Relaxed structures from a DFT study of these cases:
- a 2-atom Ti cluster on Cu(100)
- a single Ti adatom on Cu(100)
- a 3-atom Ti cluster on Cu(100)
- a 4-atom Ti cluster on Cu(100)
- a 5-atom Ti cluster on Cu(100)
- a 6-atom Ti cluster on Cu(100)

They can include metastable forms and reference structures, such as a clean host or a free molecule. Learned potentials proposed many of the starting structures, and made any amorphous part.

A slab (Cu80Ti4, net moment 5 μB), relaxed in r2SCAN+rVV10 with the first 32 atoms held:
84
Lattice="10.0709 0 0 0 10.0709 0 0 0 25.6" pbc="T T F"
Cu 0 0 2
Cu 2.518 0 2
Cu 5.035 0 2
Cu 7.553 0 2
Cu 0 2.518 2
Cu 2.518 2.518 2
Cu 5.035 2.518 2
Cu 7.553 2.518 2
Cu 0 5.035 2
Cu 2.518 5.035 2
Cu 5.035 5.035 2
Cu 7.553 5.035 2
Cu 0 7.553 2
Cu 2.518 7.553 2
Cu 5.035 7.553 2
Cu 7.553 7.553 2
Cu 1.259 1.259 3.78
Cu 3.777 1.259 3.78
Cu 6.294 1.259 3.78
Cu 8.812 1.259 3.78
Cu 1.259 3.777 3.78
Cu 3.777 3.777 3.78
Cu 6.294 3.777 3.78
Cu 8.812 3.777 3.78
Cu 1.259 6.294 3.78
Cu 3.777 6.294 3.78
Cu 6.294 6.294 3.78
Cu 8.812 6.294 3.78
Cu 1.259 8.812 3.78
Cu 3.777 8.812 3.78
Cu 6.294 8.812 3.78
Cu 8.812 8.812 3.78
Cu 5.035 0.002 5.563
Cu 7.55 0 5.569
Cu -0.001 2.521 5.569
Cu 2.519 2.52 5.569
Cu 5.035 2.528 5.562
Cu 7.549 2.522 5.567
Cu 2.52 5.035 5.565
Cu 5.043 5.029 5.565
Cu 7.544 5.036 5.563
Cu 10.069 5.035 5.564
Cu 0.004 7.551 5.572
Cu 2.518 7.553 5.575
Cu 5.037 7.551 5.565
Cu 7.553 7.551 5.571
Cu 0.003 10.067 5.569
Cu 2.519 10.067 5.57
Cu 1.267 1.255 7.343
Cu 3.78 1.261 7.348
Cu 6.28 1.271 7.349
Cu 8.807 1.262 7.334
Cu 3.789 6.284 7.346
Cu 8.817 8.802 7.346
Cu 1.256 3.782 7.353
Cu 3.777 3.78 7.358
Cu 6.296 3.776 7.38
Cu 8.8 3.79 7.351
Cu 1.254 6.287 7.355
Cu 6.293 6.295 7.36
Cu 8.813 6.288 7.353
Cu 1.261 8.81 7.37
Cu 3.783 8.818 7.352
Cu 6.29 8.815 7.354
Cu 5.044 0.003 9.114
Cu 7.519 0.023 9.089
Cu 10.047 0.025 9.083
Cu 2.51 2.533 9.105
Cu 5.018 2.514 9.103
Cu 7.558 2.511 9.11
Cu 10.046 2.549 9.084
Cu 0.001 5.016 9.122
Cu 2.511 5.034 9.111
Cu 5.032 5.041 9.098
Cu 7.559 5.051 9.106
Cu 2.557 7.518 9.065
Cu 5.04 7.564 9.113
Cu 7.542 7.559 9.11
Cu 2.584 0.021 9.154
Cu 10.056 7.484 9.159
Ti 1.099 1.218 10.972
Ti 1.35 8.732 11.008
Ti 8.864 8.973 10.972
Ti 0.212 9.874 12.986

A slab (Cu80Ti4, net moment 3.5 μB), relaxed in r2SCAN+rVV10 with the first 32 atoms held:
84
Lattice="10.0709 0 0 0 10.0709 0 0 0 25.6" pbc="T T F"
Cu 0 0 2
Cu 2.518 0 2
Cu 5.035 0 2
Cu 7.553 0 2
Cu 0 2.518 2
Cu 2.518 2.518 2
Cu 5.035 2.518 2
Cu 7.553 2.518 2
Cu 0 5.035 2
Cu 2.518 5.035 2
Cu 5.035 5.035 2
Cu 7.553 5.035 2
Cu 0 7.553 2
Cu 2.518 7.553 2
Cu 5.035 7.553 2
Cu 7.553 7.553 2
Cu 1.259 1.259 3.78
Cu 3.777 1.259 3.78
Cu 6.294 1.259 3.78
Cu 8.812 1.259 3.78
Cu 1.259 3.777 3.78
Cu 3.777 3.777 3.78
Cu 6.294 3.777 3.78
Cu 8.812 3.777 3.78
Cu 1.259 6.294 3.78
Cu 3.777 6.294 3.78
Cu 6.294 6.294 3.78
Cu 8.812 6.294 3.78
Cu 1.259 8.812 3.78
Cu 3.777 8.812 3.78
Cu 6.294 8.812 3.78
Cu 8.812 8.812 3.78
Cu 0.003 -0.001 5.564
Cu 2.528 0.004 5.563
Cu 2.521 2.514 5.565
Cu 5.03 2.517 5.567
Cu 7.548 2.512 5.571
Cu 10.068 2.511 5.563
Cu 2.524 5.039 5.566
Cu 5.035 5.039 5.565
Cu 7.546 5.032 5.564
Cu 10.068 5.032 5.565
Cu 0.003 7.56 5.565
Cu 2.525 7.56 5.569
Cu 5.039 7.563 5.563
Cu 7.55 7.556 5.565
Cu 5.029 10.064 5.568
Cu 7.552 10.066 5.567
Cu 6.277 1.241 7.338
Cu 1.258 3.762 7.324
Cu 8.8 3.765 7.344
Cu 1.264 6.3 7.325
Cu 3.796 6.31 7.349
Cu 8.797 6.293 7.324
Cu 1.275 8.831 7.349
Cu 8.824 1.248 7.351
Cu 1.26 1.26 7.357
Cu 3.769 1.267 7.367
Cu 3.776 3.781 7.356
Cu 6.284 3.788 7.352
Cu 6.295 6.295 7.357
Cu 3.779 8.815 7.38
Cu 6.303 8.804 7.367
Cu 8.817 8.811 7.356
Cu 7.508 2.472 9.031
Cu 10.065 5.03 9.031
Cu 2.514 0.024 9.103
Cu 5.041 0.005 9.094
Cu 5.028 2.525 9.106
Cu 2.515 2.553 9.13
Cu 5.022 5.036 9.118
Cu 2.54 5.07 9.068
Cu 5.059 7.55 9.103
Cu 0.034 7.576 9.068
Cu 2.518 7.554 9.109
Cu 7.588 7.551 9.13
Cu 0 10.057 9.118
Cu 7.561 10.063 9.106
Cu 0.027 2.463 9.164
Cu 7.498 5.062 9.164
Ti 8.655 3.62 10.979
Ti 1.152 4.121 11.02
Ti 9.157 6.188 11.019
Ti 9.739 4.703 13.003

A slab (Cu80Ti4, net moment 5.8 μB), relaxed in RPBE with the first 32 atoms held:
84
Lattice="10.3891 0 0 0 10.3891 0 0 0 26.409" pbc="T T F"
Cu 0 0 2.063
Cu 2.598 0 2.063
Cu 5.194 0 2.063
Cu 7.792 0 2.063
Cu 0 2.598 2.063
Cu 2.598 2.598 2.063
Cu 5.194 2.598 2.063
Cu 7.792 2.598 2.063
Cu 0 5.194 2.063
Cu 2.598 5.194 2.063
Cu 5.194 5.194 2.063
Cu 7.792 5.194 2.063
Cu 0 7.792 2.063
Cu 2.598 7.792 2.063
Cu 5.194 7.792 2.063
Cu 7.792 7.792 2.063
Cu 1.299 1.299 3.9
Cu 3.896 1.299 3.9
Cu 6.493 1.299 3.9
Cu 9.091 1.299 3.9
Cu 1.299 3.896 3.9
Cu 3.896 3.896 3.9
Cu 6.493 3.896 3.9
Cu 9.091 3.896 3.9
Cu 1.299 6.493 3.9
Cu 3.896 6.493 3.9
Cu 6.493 6.493 3.9
Cu 9.091 6.493 3.9
Cu 1.299 9.091 3.9
Cu 3.896 9.091 3.9
Cu 6.493 9.091 3.9
Cu 9.091 9.091 3.9
Cu 0 0.003 5.741
Cu 2.597 0 5.733
Cu 7.792 0 5.745
Cu 0.005 2.602 5.745
Cu 2.602 2.601 5.734
Cu 5.197 2.596 5.737
Cu 7.795 2.597 5.741
Cu 0.003 5.199 5.734
Cu 2.597 5.195 5.724
Cu 5.192 5.19 5.734
Cu 7.792 5.195 5.733
Cu 2.593 7.789 5.734
Cu 5.19 7.787 5.746
Cu 7.789 7.792 5.741
Cu 10.387 7.794 5.737
Cu 5.195 10.387 5.742
Cu 1.312 1.292 7.57
Cu 3.901 1.296 7.58
Cu 6.491 1.301 7.569
Cu 9.096 1.304 7.582
Cu 1.321 3.918 7.556
Cu 3.91 3.882 7.584
Cu 6.496 3.891 7.58
Cu 9.084 3.909 7.57
Cu 1.285 6.507 7.584
Cu 3.874 6.471 7.556
Cu 6.5 6.48 7.57
Cu 9.088 6.498 7.58
Cu 1.294 9.094 7.58
Cu 3.883 9.097 7.57
Cu 6.488 9.086 7.583
Cu 9.093 9.088 7.568
Cu 7.792 0 9.336
Cu 0.06 2.657 9.31
Cu 5.135 7.732 9.31
Cu 2.597 0 9.391
Cu 5.122 0.01 9.44
Cu 2.614 2.594 9.367
Cu 5.206 2.586 9.413
Cu 7.782 2.67 9.44
Cu 2.597 5.195 9.352
Cu 5.198 5.178 9.367
Cu 7.792 5.195 9.391
Cu 10.385 5.212 9.367
Cu 7.802 7.719 9.44
Cu 2.58 7.796 9.367
Cu 10.378 7.803 9.413
Cu 0.073 10.379 9.44
Ti 9.234 1.443 11.221
Ti 6.349 8.946 11.221
Ti 6.666 1.126 11.345
Ti 8.917 9.264 11.346

A slab (Cu80Ti4), relaxed in PBEsol with the first 32 atoms held:
84
Lattice="10.08 0 0 0 10.08 0 0 0 25.623" pbc="T T F"
Cu 0 0 2.002
Cu 2.52 0 2.002
Cu 5.04 0 2.002
Cu 7.56 0 2.002
Cu 0 2.52 2.002
Cu 2.52 2.52 2.002
Cu 5.04 2.52 2.002
Cu 7.56 2.52 2.002
Cu 0 5.04 2.002
Cu 2.52 5.04 2.002
Cu 5.04 5.04 2.002
Cu 7.56 5.04 2.002
Cu 0 7.56 2.002
Cu 2.52 7.56 2.002
Cu 5.04 7.56 2.002
Cu 7.56 7.56 2.002
Cu 1.26 1.26 3.783
Cu 3.78 1.26 3.783
Cu 6.3 1.26 3.783
Cu 8.82 1.26 3.783
Cu 1.26 3.78 3.783
Cu 3.78 3.78 3.783
Cu 6.3 3.78 3.783
Cu 8.82 3.78 3.783
Cu 1.26 6.3 3.783
Cu 3.78 6.3 3.783
Cu 6.3 6.3 3.783
Cu 8.82 6.3 3.783
Cu 1.26 8.82 3.783
Cu 3.78 8.82 3.783
Cu 6.3 8.82 3.783
Cu 8.82 8.82 3.783
Cu 2.52 5.04 5.549
Cu 0.001 0.005 5.57
Cu 2.52 0 5.566
Cu 7.56 0 5.578
Cu 0.006 2.526 5.578
Cu 2.529 2.521 5.564
Cu 5.042 2.518 5.563
Cu 7.564 2.521 5.57
Cu 0.001 5.049 5.564
Cu 5.039 5.031 5.564
Cu 7.56 5.04 5.566
Cu 2.511 7.559 5.564
Cu 5.034 7.554 5.578
Cu 7.556 7.559 5.57
Cu 10.078 7.562 5.563
Cu 5.039 10.076 5.57
Cu 6.292 1.268 7.338
Cu 1.293 3.813 7.322
Cu 3.747 6.268 7.322
Cu 8.828 8.812 7.338
Cu 1.281 1.253 7.351
Cu 3.789 1.254 7.362
Cu 8.835 1.275 7.359
Cu 3.8 3.76 7.362
Cu 6.306 3.771 7.362
Cu 8.813 3.801 7.351
Cu 1.24 6.32 7.361
Cu 6.307 6.279 7.351
Cu 8.813 6.309 7.362
Cu 1.251 8.826 7.362
Cu 3.759 8.827 7.351
Cu 6.285 8.805 7.359
Cu 7.56 0 9.006
Cu 0.085 2.605 9.019
Cu 4.955 7.475 9.019
Cu 2.52 0 9.13
Cu 2.551 2.518 9.094
Cu 5.065 2.495 9.139
Cu 2.52 5.04 9.076
Cu 5.042 5.01 9.094
Cu 7.56 5.04 9.13
Cu 10.078 5.071 9.094
Cu 2.489 7.562 9.094
Cu 10.055 7.585 9.138
Cu 4.986 0.004 9.17
Cu 7.556 2.574 9.17
Cu 7.564 7.506 9.171
Cu 0.055 10.076 9.17
Ti 9.063 1.503 10.89
Ti 6.057 8.578 10.891
Ti 6.614 0.946 11.081
Ti 8.507 9.133 11.08

A slab (Cu80Ti4, net moment 3.3 μB), relaxed in RPBE with the first 32 atoms held:
84
Lattice="10.3891 0 0 0 10.3891 0 0 0 26.409" pbc="T T F"
Cu 0 0 2.063
Cu 2.598 0 2.063
Cu 5.194 0 2.063
Cu 7.792 0 2.063
Cu 0 2.598 2.063
Cu 2.598 2.598 2.063
Cu 5.194 2.598 2.063
Cu 7.792 2.598 2.063
Cu 0 5.194 2.063
Cu 2.598 5.194 2.063
Cu 5.194 5.194 2.063
Cu 7.792 5.194 2.063
Cu 0 7.792 2.063
Cu 2.598 7.792 2.063
Cu 5.194 7.792 2.063
Cu 7.792 7.792 2.063
Cu 1.299 1.299 3.9
Cu 3.896 1.299 3.9
Cu 6.493 1.299 3.9
Cu 9.091 1.299 3.9
Cu 1.299 3.896 3.9
Cu 3.896 3.896 3.9
Cu 6.493 3.896 3.9
Cu 9.091 3.896 3.9
Cu 1.299 6.493 3.9
Cu 3.896 6.493 3.9
Cu 6.493 6.493 3.9
Cu 9.091 6.493 3.9
Cu 1.299 9.091 3.9
Cu 3.896 9.091 3.9
Cu 6.493 9.091 3.9
Cu 9.091 9.091 3.9
Cu 5.195 0.003 5.738
Cu 7.785 0.003 5.736
Cu 2.601 2.6 5.737
Cu 5.191 2.607 5.735
Cu 7.785 2.605 5.741
Cu 10.386 2.604 5.736
Cu 2.597 5.189 5.74
Cu 5.201 5.189 5.743
Cu 7.782 5.199 5.736
Cu 10.386 5.195 5.737
Cu 0.004 7.784 5.735
Cu 2.603 7.787 5.744
Cu 5.2 7.792 5.74
Cu 7.789 7.788 5.737
Cu 0.004 10.385 5.736
Cu 2.605 10.386 5.735
Cu 1.315 1.295 7.546
Cu 9.088 1.301 7.548
Cu 9.095 9.074 7.547
Cu 3.891 1.297 7.586
Cu 6.477 1.314 7.574
Cu 1.292 3.891 7.582
Cu 3.885 3.886 7.594
Cu 6.49 3.899 7.604
Cu 9.075 3.913 7.574
Cu 1.284 6.486 7.582
Cu 3.912 6.478 7.564
Cu 6.504 6.505 7.594
Cu 9.092 6.498 7.587
Cu 1.311 9.079 7.569
Cu 3.903 9.105 7.581
Cu 6.498 9.097 7.583
Cu 7.778 0.038 9.35
Cu 10.351 2.611 9.349
Cu 2.642 7.747 9.308
Cu 0.009 10.381 9.298
Cu 5.215 0.002 9.386
Cu 2.554 2.594 9.413
Cu 5.169 2.594 9.373
Cu 7.788 2.601 9.377
Cu 2.59 5.187 9.373
Cu 5.189 5.2 9.365
Cu 7.795 5.221 9.373
Cu 10.388 5.173 9.386
Cu 5.202 7.799 9.373
Cu 7.796 7.835 9.413
Cu 2.659 0.033 9.473
Cu 10.357 7.73 9.474
Ti 0.934 1.149 11.332
Ti 1.442 8.951 11.295
Ti 9.243 9.456 11.332
Ti 0.34 10.051 13.351

A slab (Cu80Ti4, net moment 2.8 μB), relaxed in PBEsol with the first 32 atoms held:
84
Lattice="10.08 0 0 0 10.08 0 0 0 25.623" pbc="T T F"
Cu 0 0 2.002
Cu 2.52 0 2.002
Cu 5.04 0 2.002
Cu 7.56 0 2.002
Cu 0 2.52 2.002
Cu 2.52 2.52 2.002
Cu 5.04 2.52 2.002
Cu 7.56 2.52 2.002
Cu 0 5.04 2.002
Cu 2.52 5.04 2.002
Cu 5.04 5.04 2.002
Cu 7.56 5.04 2.002
Cu 0 7.56 2.002
Cu 2.52 7.56 2.002
Cu 5.04 7.56 2.002
Cu 7.56 7.56 2.002
Cu 1.26 1.26 3.783
Cu 3.78 1.26 3.783
Cu 6.3 1.26 3.783
Cu 8.82 1.26 3.783
Cu 1.26 3.78 3.783
Cu 3.78 3.78 3.783
Cu 6.3 3.78 3.783
Cu 8.82 3.78 3.783
Cu 1.26 6.3 3.783
Cu 3.78 6.3 3.783
Cu 6.3 6.3 3.783
Cu 8.82 6.3 3.783
Cu 1.26 8.82 3.783
Cu 3.78 8.82 3.783
Cu 6.3 8.82 3.783
Cu 8.82 8.82 3.783
Cu 5.04 0.003 5.568
Cu 7.555 0.003 5.567
Cu 2.523 2.522 5.568
Cu 5.036 2.529 5.565
Cu 7.554 2.527 5.571
Cu 10.077 2.526 5.567
Cu 2.519 5.035 5.57
Cu 5.046 5.034 5.572
Cu 7.552 5.044 5.565
Cu 10.077 5.04 5.568
Cu 0.004 7.553 5.565
Cu 2.525 7.555 5.573
Cu 5.045 7.561 5.57
Cu 7.558 7.557 5.568
Cu 0.004 10.076 5.566
Cu 2.526 10.077 5.565
Cu 1.276 1.256 7.328
Cu 6.282 1.276 7.35
Cu 8.817 1.263 7.328
Cu 8.804 3.799 7.35
Cu 3.797 6.283 7.338
Cu 1.272 8.808 7.348
Cu 8.823 8.804 7.327
Cu 3.776 1.259 7.362
Cu 1.254 3.777 7.359
Cu 3.771 3.77 7.369
Cu 6.297 3.783 7.379
Cu 1.245 6.292 7.356
Cu 6.31 6.31 7.369
Cu 8.821 6.304 7.363
Cu 3.788 8.835 7.356
Cu 6.303 8.826 7.359
Cu 2.568 7.511 9.029
Cu 0.011 10.068 9.032
Cu 5.057 0.002 9.118
Cu 7.54 0.04 9.072
Cu 2.484 2.52 9.133
Cu 5.016 2.517 9.102
Cu 7.556 2.524 9.108
Cu 10.04 2.54 9.073
Cu 2.513 5.031 9.102
Cu 5.035 5.046 9.092
Cu 10.078 5.023 9.118
Cu 7.563 5.064 9.102
Cu 5.049 7.567 9.102
Cu 7.561 7.596 9.133
Cu 2.582 0.033 9.196
Cu 10.048 7.499 9.196
Ti 1.43 8.652 10.941
Ti 0.912 1.154 10.989
Ti 8.925 9.171 10.992
Ti 0.327 9.742 12.925

A slab (Cu80Ti5, net moment 3.5 μB), relaxed in r2SCAN+rVV10 with the first 32 atoms held:
85
Lattice="10.0709 0 0 0 10.0709 0 0 0 25.6" pbc="T T F"
Cu 0 0 2
Cu 2.518 0 2
Cu 5.035 0 2
Cu 7.553 0 2
Cu 0 2.518 2
Cu 2.518 2.518 2
Cu 5.035 2.518 2
Cu 7.553 2.518 2
Cu 0 5.035 2
Cu 2.518 5.035 2
Cu 5.035 5.035 2
Cu 7.553 5.035 2
Cu 0 7.553 2
Cu 2.518 7.553 2
Cu 5.035 7.553 2
Cu 7.553 7.553 2
Cu 1.259 1.259 3.78
Cu 3.777 1.259 3.78
Cu 6.294 1.259 3.78
Cu 8.812 1.259 3.78
Cu 1.259 3.777 3.78
Cu 3.777 3.777 3.78
Cu 6.294 3.777 3.78
Cu 8.812 3.777 3.78
Cu 1.259 6.294 3.78
Cu 3.777 6.294 3.78
Cu 6.294 6.294 3.78
Cu 8.812 6.294 3.78
Cu 1.259 8.812 3.78
Cu 3.777 8.812 3.78
Cu 6.294 8.812 3.78
Cu 8.812 8.812 3.78
Cu 5.036 5.035 5.55
Cu 2.52 0.001 5.567
Cu 5.03 0 5.565
Cu 7.548 0.005 5.575
Cu 10.062 0.002 5.576
Cu 0 2.515 5.567
Cu 2.521 2.508 5.565
Cu 5.026 2.521 5.564
Cu 7.547 2.523 5.572
Cu 0.005 5.034 5.561
Cu 2.531 5.026 5.56
Cu 7.551 5.043 5.562
Cu 2.53 7.547 5.566
Cu 5.04 7.549 5.564
Cu -0.001 7.558 5.571
Cu 7.549 7.559 5.567
Cu 6.268 1.264 7.342
Cu 1.277 3.758 7.334
Cu 6.274 3.809 7.329
Cu 8.818 3.795 7.333
Cu 1.277 6.277 7.321
Cu 3.807 6.268 7.346
Cu 8.81 6.302 7.344
Cu 1.269 8.818 7.327
Cu 3.763 1.246 7.369
Cu 1.254 1.254 7.358
Cu 8.804 1.275 7.36
Cu 3.775 3.762 7.368
Cu 6.308 6.308 7.358
Cu 3.789 8.806 7.351
Cu 6.287 8.813 7.362
Cu 8.788 8.813 7.355
Cu 7.492 2.601 9.037
Cu 7.468 0.033 9.132
Cu 2.513 2.484 9.138
Cu 5.024 2.513 9.108
Cu 0.047 5.014 9.083
Cu 2.527 5.007 9.109
Cu 5.058 5.033 9.1
Cu 7.577 5.055 9.139
Cu 0.045 7.535 9.062
Cu 2.569 7.496 9.055
Cu 5.04 7.552 9.119
Cu 5.016 10.067 9.136
Cu 10.047 10.068 9.093
Cu 0.015 2.589 9.156
Cu 7.521 7.56 9.186
Cu 2.546 10.021 9.165
Ti 8.644 1.461 10.947
Ti 9.069 6.345 10.993
Ti 1.304 8.522 11.04
Ti 1.12 1.079 11.052
Ti 8.811 8.941 11.092

A slab (Cu80Ti5, net moment 8.2 μB), relaxed in r2SCAN+rVV10 with the first 32 atoms held:
85
Lattice="10.0709 0 0 0 10.0709 0 0 0 25.6" pbc="T T F"
Cu 0 0 2
Cu 2.518 0 2
Cu 5.035 0 2
Cu 7.553 0 2
Cu 0 2.518 2
Cu 2.518 2.518 2
Cu 5.035 2.518 2
Cu 7.553 2.518 2
Cu 0 5.035 2
Cu 2.518 5.035 2
Cu 5.035 5.035 2
Cu 7.553 5.035 2
Cu 0 7.553 2
Cu 2.518 7.553 2
Cu 5.035 7.553 2
Cu 7.553 7.553 2
Cu 1.259 1.259 3.78
Cu 3.777 1.259 3.78
Cu 6.294 1.259 3.78
Cu 8.812 1.259 3.78
Cu 1.259 3.777 3.78
Cu 3.777 3.777 3.78
Cu 6.294 3.777 3.78
Cu 8.812 3.777 3.78
Cu 1.259 6.294 3.78
Cu 3.777 6.294 3.78
Cu 6.294 6.294 3.78
Cu 8.812 6.294 3.78
Cu 1.259 8.812 3.78
Cu 3.777 8.812 3.78
Cu 6.294 8.812 3.78
Cu 8.812 8.812 3.78
Cu 2.523 0.002 5.559
Cu 5.049 0.007 5.56
Cu 2.518 2.522 5.565
Cu 5.042 2.528 5.566
Cu 7.542 2.516 5.563
Cu 10.063 2.514 5.569
Cu 2.51 5.036 5.578
Cu 5.038 5.037 5.57
Cu 7.55 5.036 5.568
Cu 10.066 5.032 5.576
Cu 2.517 7.548 5.574
Cu 10.067 7.546 5.569
Cu 5.047 7.557 5.57
Cu 7.559 7.555 5.567
Cu 7.553 10.069 5.55
Cu 10.064 10.063 5.559
Cu 1.261 1.242 7.324
Cu 8.789 1.227 7.325
Cu 3.797 1.276 7.328
Cu 8.786 3.771 7.343
Cu 3.786 6.288 7.338
Cu 1.252 8.813 7.337
Cu 3.793 8.83 7.322
Cu 6.323 8.835 7.347
Cu 6.293 1.27 7.368
Cu 1.252 3.761 7.356
Cu 3.774 3.782 7.356
Cu 6.282 3.789 7.369
Cu 1.235 6.294 7.362
Cu 6.308 6.298 7.355
Cu 8.812 6.292 7.374
Cu 8.826 8.8 7.362
Cu 10.007 2.434 9.034
Cu 2.561 0.033 9.08
Cu 5.041 0.023 9.11
Cu 7.575 0.002 9.101
Cu 2.529 2.445 9.138
Cu 5.03 2.545 9.134
Cu 7.54 2.522 9.109
Cu 2.502 5.028 9.099
Cu 7.539 5.037 9.137
Cu 9.997 4.981 9.141
Cu 2.547 7.594 9.058
Cu 5.085 7.604 9.062
Cu 7.559 7.554 9.12
Cu 0.021 10.063 9.145
Cu 5.068 5.079 9.178
Cu 10.044 7.559 9.192
Ti 1.099 3.509 10.975
Ti 3.637 3.905 11.046
Ti 1.28 6.176 11.042
Ti 3.769 6.611 11.022
Ti 1.513 8.823 10.996

A slab (Cu80Ti5, net moment 5.7 μB), relaxed in r2SCAN+rVV10 with the first 32 atoms held:
85
Lattice="10.0709 0 0 0 10.0709 0 0 0 25.6" pbc="T T F"
Cu 0 0 2
Cu 2.518 0 2
Cu 5.035 0 2
Cu 7.553 0 2
Cu 0 2.518 2
Cu 2.518 2.518 2
Cu 5.035 2.518 2
Cu 7.553 2.518 2
Cu 0 5.035 2
Cu 2.518 5.035 2
Cu 5.035 5.035 2
Cu 7.553 5.035 2
Cu 0 7.553 2
Cu 2.518 7.553 2
Cu 5.035 7.553 2
Cu 7.553 7.553 2
Cu 1.259 1.259 3.78
Cu 3.777 1.259 3.78
Cu 6.294 1.259 3.78
Cu 8.812 1.259 3.78
Cu 1.259 3.777 3.78
Cu 3.777 3.777 3.78
Cu 6.294 3.777 3.78
Cu 8.812 3.777 3.78
Cu 1.259 6.294 3.78
Cu 3.777 6.294 3.78
Cu 6.294 6.294 3.78
Cu 8.812 6.294 3.78
Cu 1.259 8.812 3.78
Cu 3.777 8.812 3.78
Cu 6.294 8.812 3.78
Cu 8.812 8.812 3.78
Cu 2.515 0.002 5.568
Cu 10.069 0 5.57
Cu 0 2.518 5.571
Cu 2.518 2.519 5.57
Cu 5.036 2.517 5.559
Cu 7.554 2.517 5.57
Cu 0.002 5.036 5.57
Cu 2.521 5.038 5.575
Cu 5.04 5.039 5.559
Cu 7.556 5.034 5.569
Cu 7.55 7.548 5.56
Cu -0.001 7.553 5.559
Cu 2.521 7.558 5.559
Cu 5.035 7.553 5.554
Cu 5.03 10.067 5.56
Cu 7.55 10.068 5.574
Cu 6.277 1.264 7.342
Cu 3.796 3.771 7.342
Cu 1.254 6.314 7.343
Cu 3.796 6.314 7.335
Cu 6.274 8.792 7.335
Cu 8.817 8.794 7.344
Cu 1.259 1.259 7.351
Cu 3.778 1.262 7.355
Cu 8.81 1.257 7.354
Cu 1.261 3.777 7.355
Cu 6.293 3.773 7.351
Cu 8.814 3.777 7.351
Cu 6.301 6.287 7.356
Cu 8.816 6.297 7.355
Cu 1.254 8.81 7.353
Cu 3.768 8.818 7.357
Cu 2.565 5.081 9.035
Cu 7.503 10.022 9.032
Cu 2.513 -0.001 9.105
Cu 5.023 0.004 9.102
Cu 0.001 2.517 9.098
Cu 2.586 2.527 9.146
Cu 5.04 2.519 9.138
Cu 7.49 2.512 9.144
Cu 5.045 5.032 9.103
Cu 7.554 5.033 9.104
Cu 0.013 5.103 9.145
Cu 7.556 7.543 9.102
Cu 0 7.557 9.143
Cu 2.514 7.561 9.104
Cu 5.035 7.553 9.087
Cu 10.062 10.007 9.147
Ti 8.636 1.088 11.009
Ti 1.153 1.363 11.045
Ti 8.917 3.675 11.041
Ti 1.448 3.962 11.012
Ti 9.945 2.397 13.005

A slab (Cu80Ti5, net moment 1.1 μB), relaxed in r2SCAN+rVV10 with the first 32 atoms held:
85
Lattice="10.0709 0 0 0 10.0709 0 0 0 25.6" pbc="T T F"
Cu 0 0 2
Cu 2.518 0 2
Cu 5.035 0 2
Cu 7.553 0 2
Cu 0 2.518 2
Cu 2.518 2.518 2
Cu 5.035 2.518 2
Cu 7.553 2.518 2
Cu 0 5.035 2
Cu 2.518 5.035 2
Cu 5.035 5.035 2
Cu 7.553 5.035 2
Cu 0 7.553 2
Cu 2.518 7.553 2
Cu 5.035 7.553 2
Cu 7.553 7.553 2
Cu 1.259 1.259 3.78
Cu 3.777 1.259 3.78
Cu 6.294 1.259 3.78
Cu 8.812 1.259 3.78
Cu 1.259 3.777 3.78
Cu 3.777 3.777 3.78
Cu 6.294 3.777 3.78
Cu 8.812 3.777 3.78
Cu 1.259 6.294 3.78
Cu 3.777 6.294 3.78
Cu 6.294 6.294 3.78
Cu 8.812 6.294 3.78
Cu 1.259 8.812 3.78
Cu 3.777 8.812 3.78
Cu 6.294 8.812 3.78
Cu 8.812 8.812 3.78
Cu 2.518 0 5.559
Cu 5.038 0 5.57
Cu 7.553 0 5.571
Cu 10.069 0 5.571
Cu 2.518 2.521 5.558
Cu 5.037 2.516 5.572
Cu 7.553 2.516 5.571
Cu 10.07 2.517 5.572
Cu 0.003 5.036 5.558
Cu 2.518 5.035 5.551
Cu 5.033 5.035 5.558
Cu 7.553 5.036 5.559
Cu 2.518 7.55 5.558
Cu 5.037 7.554 5.572
Cu 7.553 7.555 5.57
Cu 10.069 7.555 5.572
Cu 1.268 1.256 7.344
Cu 3.769 1.254 7.345
Cu 1.267 3.784 7.34
Cu 3.769 3.784 7.341
Cu 6.299 3.785 7.344
Cu 8.809 3.786 7.344
Cu 1.266 6.287 7.341
Cu 3.768 6.286 7.339
Cu 6.299 6.286 7.346
Cu 8.807 6.287 7.345
Cu 1.267 8.817 7.343
Cu 3.768 8.817 7.345
Cu 6.299 1.254 7.359
Cu 8.809 1.256 7.359
Cu 6.298 8.816 7.359
Cu 8.807 8.816 7.359
Cu 0.065 0.004 9.138
Cu 2.518 -0.001 9.13
Cu 4.972 0.002 9.145
Cu 7.552 -0.001 9.147
Cu 0.03 2.548 9.064
Cu 2.518 2.513 9.098
Cu 5.007 2.546 9.062
Cu 7.558 2.582 9.139
Cu 2.517 5.035 9.085
Cu 5.039 5.034 9.097
Cu 7.553 5.036 9.13
Cu 10.067 5.036 9.098
Cu 0.029 7.525 9.062
Cu 5.003 7.52 9.059
Cu 7.556 7.49 9.145
Cu 2.517 7.557 9.097
Ti 6.237 1.334 10.997
Ti 8.882 1.329 11.022
Ti 6.205 8.723 11.023
Ti 8.887 8.755 10.997
Ti 7.441 9.959 12.894
